Relaxed structures: Fm-3m NdSe(100) on F-43m BAs(100)

5 cells of NdSe(100) on 8 of BAs(100), with [031] along [001]; the film is strained by +1.5% and +1.5% in the plane and −0.1% along its normal. The learned potential PET-MAD placed the film on the substrate, for up to three pairs of terminations. DFT then relaxed up to 6 Å on each side of the interface, with the rest of the substrate held and the rest of the film rigid, and the same atoms of each slab alone.

The interface (80 As, 80 B, 20 Nd and 20 Se atoms), relaxed in r2SCAN+rVV10:
200
Lattice="6.7606 6.7606 0 -6.7606 6.7606 0 0 0 50.4" pbc="T T F"
As -3.383 4.646 7.142
As 3.378 4.646 7.142
As -3.382 8.893 7.142
As 3.379 8.893 7.142
B -4.37 5.006 8.885
B -2.394 5.01 8.887
B 2.39 5.006 8.885
B 4.367 5.01 8.887
B -4.374 8.517 8.879
B -2.389 8.52 8.882
B 2.387 8.517 8.879
B 4.371 8.52 8.882
As -4.964 6.762 9.763
As -1.793 6.765 9.76
As 1.796 6.762 9.763
As 4.967 6.765 9.76
As -1.741 3.385 9.896
As 1.741 3.38 9.898
As -1.741 10.146 9.896
As 1.741 10.141 9.898
B 0 0.001 10.906
B 0 6.762 10.906
B 0 3.382 11.018
B 0 10.142 11.018
B -3.379 6.762 11.137
B 3.382 6.762 11.137
B -3.379 3.38 11.199
B 3.381 3.38 11.199
As 0.001 1.676 12.202
As 0.001 5.089 12.202
As 0.001 8.436 12.202
As 0.001 11.85 12.202
As -3.38 5.082 12.308
As 3.381 5.082 12.308
As -3.38 8.44 12.308
As 3.381 8.44 12.308
B -1.69 1.69 13.446
B 1.69 1.69 13.446
B -5.07 5.07 13.446
B -1.69 5.07 13.446
B 1.69 5.07 13.446
B 5.07 5.07 13.446
B -1.69 8.451 13.446
B 1.69 8.451 13.446
As -1.69 3.38 14.641
As 1.69 3.38 14.641
As -5.07 6.761 14.641
As -1.69 6.761 14.641
As 1.69 6.761 14.641
As 5.07 6.761 14.641
As -1.69 10.141 14.641
As 1.69 10.141 14.641
B 0 0 15.836
B -3.38 3.38 15.836
B 0 3.38 15.836
B 3.38 3.38 15.836
B -3.38 6.761 15.836
B 0 6.761 15.836
B 3.38 6.761 15.836
B 0 10.141 15.836
As 0 1.69 17.031
As -3.38 5.07 17.031
As 0 5.07 17.031
As 3.38 5.07 17.031
As -3.38 8.451 17.031
As 0 8.451 17.031
As 3.38 8.451 17.031
As 0 11.831 17.031
B -1.69 1.69 18.226
B 1.69 1.69 18.226
B -5.07 5.07 18.226
B -1.69 5.07 18.226
B 1.69 5.07 18.226
B 5.07 5.07 18.226
B -1.69 8.451 18.226
B 1.69 8.451 18.226
As -1.69 3.38 19.421
As 1.69 3.38 19.421
As -5.07 6.761 19.421
As -1.69 6.761 19.421
As 1.69 6.761 19.421
As 5.07 6.761 19.421
As -1.69 10.141 19.421
As 1.69 10.141 19.421
B 0 0 20.616
B -3.38 3.38 20.616
B 0 3.38 20.616
B 3.38 3.38 20.616
B -3.38 6.761 20.616
B 0 6.761 20.616
B 3.38 6.761 20.616
B 0 10.141 20.616
As 0 1.69 21.812
As -3.38 5.07 21.812
As 0 5.07 21.812
As 3.38 5.07 21.812
As -3.38 8.451 21.812
As 0 8.451 21.812
As 3.38 8.451 21.812
As 0 11.831 21.812
B -1.69 1.69 23.007
B 1.69 1.69 23.007
B -5.07 5.07 23.007
B -1.69 5.07 23.007
B 1.69 5.07 23.007
B 5.07 5.07 23.007
B -1.69 8.451 23.007
B 1.69 8.451 23.007
As -1.69 3.38 24.202
As 1.69 3.38 24.202
As -5.07 6.761 24.202
As -1.69 6.761 24.202
As 1.69 6.761 24.202
As 5.07 6.761 24.202
As -1.69 10.141 24.202
As 1.69 10.141 24.202
B 0 0 25.397
B -3.38 3.38 25.397
B 0 3.38 25.397
B 3.38 3.38 25.397
B -3.38 6.761 25.397
B 0 6.761 25.397
B 3.38 6.761 25.397
B 0 10.141 25.397
As -3.377 8.45 26.529
As 3.377 8.45 26.529
As 0 1.693 26.579
As 0.001 5.075 26.611
As 0 8.45 26.579
As -0.002 11.825 26.607
As -3.378 5.068 26.651
As 3.377 5.068 26.651
B -1.726 8.449 27.731
B 1.725 8.448 27.731
B -5.012 8.456 27.71
B 5.013 8.457 27.71
B 1.647 11.828 27.849
B -1.644 5.063 27.861
B 1.646 5.066 27.863
B -1.65 11.826 27.853
As -1.68 3.315 29.006
As 1.671 3.313 28.997
As -5.065 6.811 28.982
As -1.693 6.801 29.014
As 1.713 6.804 29.028
As 5.074 6.815 28.976
As -1.714 10.093 29.025
As 1.694 10.097 29.01
B 0.004 0.893 29.77
B 0.004 7.616 29.791
B -0.004 9.283 29.784
B -0.001 2.509 29.906
B 3.324 3.369 30.206
B -3.4 6.796 30.199
B 3.437 6.778 30.21
B 3.397 10.111 30.195
As -3.38 5.072 31.347
As 3.386 5.072 31.385
As 3.577 8.447 31.396
As -3.585 8.463 31.393
Nd 0 1.754 32.713
Nd 2.813 9.997 33.547
Nd 1.557 5.878 33.551
Nd -2.827 6.926 33.551
Nd -1.556 11.069 33.581
Se -0.006 8.467 33.943
Se -1.069 4.33 34.035
Se -5.703 5.857 34.021
Se 2.519 3.107 34.203
Se 4.233 7.072 34.206
Se -2.714 7.089 36.805
Se 2.701 9.836 36.805
Nd -1.316 4.392 36.936
Nd -5.458 5.772 36.928
Se 1.36 5.779 36.86
Nd -0.006 8.462 36.919
Se -1.373 11.146 36.861
Se -0.007 1.702 36.953
Nd 2.674 3.04 37.009
Nd 4.071 7.122 37.01
Nd -0.007 1.706 39.933
Se 2.698 3.057 39.895
Se -1.358 4.41 39.895
Se -5.415 5.762 39.895
Nd 1.345 5.763 39.933
Nd -2.711 7.115 39.933
Se 4.05 7.114 39.895
Se -0.006 8.466 39.895
Nd 2.697 9.819 39.933
Nd -1.359 11.171 39.933
Nd 2.697 3.062 42.799
Nd -1.359 4.414 42.799
Nd -5.415 5.766 42.799
Nd 4.049 7.119 42.799
Nd -0.007 8.471 42.799
Se -0.006 1.709 43.099
Se 1.346 5.766 43.099
Se -2.71 7.118 43.099
Se 2.698 9.822 43.099
Se -1.358 11.174 43.099

The strained slab of Fm-3m NdSe(100) alone (20 Nd and 20 Se atoms), relaxed in r2SCAN+rVV10:
40
Lattice="6.7606 6.7606 0 -6.7606 6.7606 0 0 0 22.4" pbc="T T F"
Se 2.7 3.045 6.61
Se -1.357 4.397 6.611
Se -5.413 5.749 6.61
Se 4.052 7.101 6.611
Se -0.004 8.453 6.61
Nd -0.004 1.693 6.953
Nd 1.348 5.749 6.953
Nd -2.709 7.102 6.953
Nd 2.7 9.806 6.953
Nd -1.357 11.157 6.953
Nd 2.7 3.043 9.664
Nd -1.356 4.395 9.665
Nd -5.412 5.747 9.665
Nd 4.052 7.099 9.665
Nd -0.004 8.451 9.664
Se -0.004 1.691 9.799
Se 1.348 5.747 9.799
Se -2.708 7.099 9.799
Se 2.7 9.803 9.799
Se -1.356 11.156 9.799
Nd -0.003 1.688 12.731
Se 2.701 3.039 12.692
Se -1.355 4.391 12.692
Se -5.411 5.743 12.692
Nd 1.349 5.744 12.731
Nd -2.708 7.096 12.731
Se 4.054 7.095 12.692
Se -0.003 8.447 12.692
Nd 2.701 9.801 12.731
Nd -1.355 11.153 12.731
Nd 2.701 3.044 15.596
Nd -1.356 4.396 15.596
Nd -5.412 5.748 15.596
Nd 4.053 7.1 15.596
Nd -0.003 8.452 15.596
Se -0.002 1.691 15.896
Se 1.35 5.747 15.896
Se -2.707 7.099 15.896
Se 2.702 9.803 15.896
Se -1.355 11.156 15.896

The interface (80 As, 80 B, 20 Nd and 20 Se atoms), relaxed in r2SCAN+rVV10:
200
Lattice="6.7606 6.7606 0 -6.7606 6.7606 0 0 0 50.4" pbc="T T F"
B 3.373 3.38 7.686
B 3.373 10.141 7.686
B -3.377 6.761 7.915
B 3.384 6.761 7.915
As 0.004 2.063 8.586
As 0.002 4.701 8.587
As 0.004 8.824 8.586
As 0.002 11.462 8.587
As -3.378 5.024 8.768
As 3.382 5.024 8.768
As -3.376 8.499 8.768
As 3.384 8.499 8.768
B -1.571 1.747 9.923
B 1.58 1.749 9.92
B -1.573 5.011 9.924
B 1.578 5.013 9.922
B -1.571 8.507 9.923
B 1.58 8.509 9.92
B -1.573 11.772 9.924
B 1.578 11.774 9.922
As -5.111 6.762 11.053
As -1.649 6.76 11.055
As 1.65 6.762 11.053
As 5.112 6.76 11.055
As -1.71 3.379 11.163
As 1.713 3.381 11.162
As -1.71 10.14 11.163
As 1.713 10.142 11.162
B -3.38 6.76 12.246
B 3.38 6.76 12.246
B 0 0 12.292
B -3.38 3.38 12.34
B 0.001 3.38 12.317
B 3.381 3.38 12.34
B 0 6.761 12.292
B 0.001 10.141 12.317
As 0 1.69 13.489
As -3.38 5.07 13.489
As 0 5.07 13.489
As 3.38 5.07 13.489
As -3.38 8.451 13.489
As 0 8.451 13.489
As 3.38 8.451 13.489
As 0 11.831 13.489
B -1.69 1.69 14.684
B 1.69 1.69 14.684
B -5.07 5.07 14.684
B -1.69 5.07 14.684
B 1.69 5.07 14.684
B 5.07 5.07 14.684
B -1.69 8.451 14.684
B 1.69 8.451 14.684
As -1.69 3.38 15.879
As 1.69 3.38 15.879
As -5.07 6.761 15.879
As -1.69 6.761 15.879
As 1.69 6.761 15.879
As 5.07 6.761 15.879
As -1.69 10.141 15.879
As 1.69 10.141 15.879
B 0 0 17.074
B -3.38 3.38 17.074
B 0 3.38 17.074
B 3.38 3.38 17.074
B -3.38 6.761 17.074
B 0 6.761 17.074
B 3.38 6.761 17.074
B 0 10.141 17.074
As 0 1.69 18.27
As -3.38 5.07 18.27
As 0 5.07 18.27
As 3.38 5.07 18.27
As -3.38 8.451 18.27
As 0 8.451 18.27
As 3.38 8.451 18.27
As 0 11.831 18.27
B -1.69 1.69 19.465
B 1.69 1.69 19.465
B -5.07 5.07 19.465
B -1.69 5.07 19.465
B 1.69 5.07 19.465
B 5.07 5.07 19.465
B -1.69 8.451 19.465
B 1.69 8.451 19.465
As -1.69 3.38 20.66
As 1.69 3.38 20.66
As -5.07 6.761 20.66
As -1.69 6.761 20.66
As 1.69 6.761 20.66
As 5.07 6.761 20.66
As -1.69 10.141 20.66
As 1.69 10.141 20.66
B 0 0 21.855
B -3.38 3.38 21.855
B 0 3.38 21.855
B 3.38 3.38 21.855
B -3.38 6.761 21.855
B 0 6.761 21.855
B 3.38 6.761 21.855
B 0 10.141 21.855
As 0 1.69 23.05
As -3.38 5.07 23.05
As 0 5.07 23.05
As 3.38 5.07 23.05
As -3.38 8.451 23.05
As 0 8.451 23.05
As 3.38 8.451 23.05
As 0 11.831 23.05
B -1.69 1.69 24.245
B 1.69 1.69 24.245
B -5.07 5.07 24.245
B -1.69 5.07 24.245
B 1.69 5.07 24.245
B 5.07 5.07 24.245
B -1.69 8.451 24.245
B 1.69 8.451 24.245
As -1.69 3.38 25.44
As 1.69 3.38 25.44
As -5.07 6.761 25.44
As -1.69 6.761 25.44
As 1.69 6.761 25.44
As 5.07 6.761 25.44
As -1.69 10.141 25.44
As 1.69 10.141 25.44
B -3.384 3.384 26.63
B 3.38 3.384 26.633
B -0.01 6.736 26.619
B -3.384 6.755 26.639
B 3.39 6.765 26.63
B -0.006 10.167 26.614
B 0.009 3.379 26.66
B -6.741 6.764 26.672
As 0.023 8.457 27.719
As -3.419 5.061 27.849
As 3.365 5.077 27.828
As -3.308 8.452 27.805
As 3.408 8.46 27.805
As 0.077 1.7 27.874
As -0.038 5.06 27.869
As -0.028 11.823 27.879
B -1.564 8.442 28.947
B 1.64 8.474 28.912
B -1.621 1.704 29.023
B 1.703 5.118 29.014
B 5.004 5.044 29.087
B -1.777 5.053 29.084
B 1.678 11.805 29.092
B -4.7 8.472 29.365
As -1.778 6.799 30.206
As 1.533 6.83 30.169
As -1.689 10.057 30.233
As 1.584 10.06 30.209
As -1.751 3.315 30.328
As 5.043 6.781 30.285
As -5.346 6.659 30.389
As 1.534 3.678 30.472
B -3.605 7.604 30.595
B 3.264 7.629 30.75
B -3.622 9.239 30.738
B 3.277 9.235 31.128
Nd -0.128 5.508 32.424
Nd 3.853 4.037 32.832
Nd 5.11 8.361 32.932
Nd 1.399 9.583 33.082
Nd -4.247 7.029 33.196
Se -1.397 8.229 33.539
Se -0.167 12.262 33.492
Se 1.073 2.837 33.619
Se -2.804 4.42 33.561
Se 2.536 6.734 33.575
Se 3.903 4.175 36.311
Se 5.248 8.249 36.296
Se 1.219 9.607 36.326
Nd -2.841 4.217 36.441
Se -0.144 5.556 36.38
Se -4.206 6.912 36.359
Nd -1.476 8.248 36.431
Nd -0.159 12.301 36.395
Nd 1.174 2.857 36.477
Nd 2.558 6.878 36.452
Se 1.207 2.84 39.368
Se -2.85 4.192 39.368
Nd 3.91 4.193 39.406
Nd -0.146 5.545 39.406
Nd -4.202 6.897 39.406
Se 2.559 6.896 39.368
Se -1.498 8.248 39.368
Nd 5.262 8.249 39.406
Nd 1.206 9.601 39.406
Se -0.145 12.304 39.368
Nd 1.206 2.844 42.272
Nd -2.85 4.196 42.272
Nd 2.558 6.901 42.272
Nd -1.498 8.253 42.272
Nd -0.146 12.309 42.272
Se 3.911 4.196 42.572
Se -0.145 5.548 42.572
Se -4.201 6.9 42.572
Se 5.263 8.252 42.572
Se 1.207 9.604 42.572
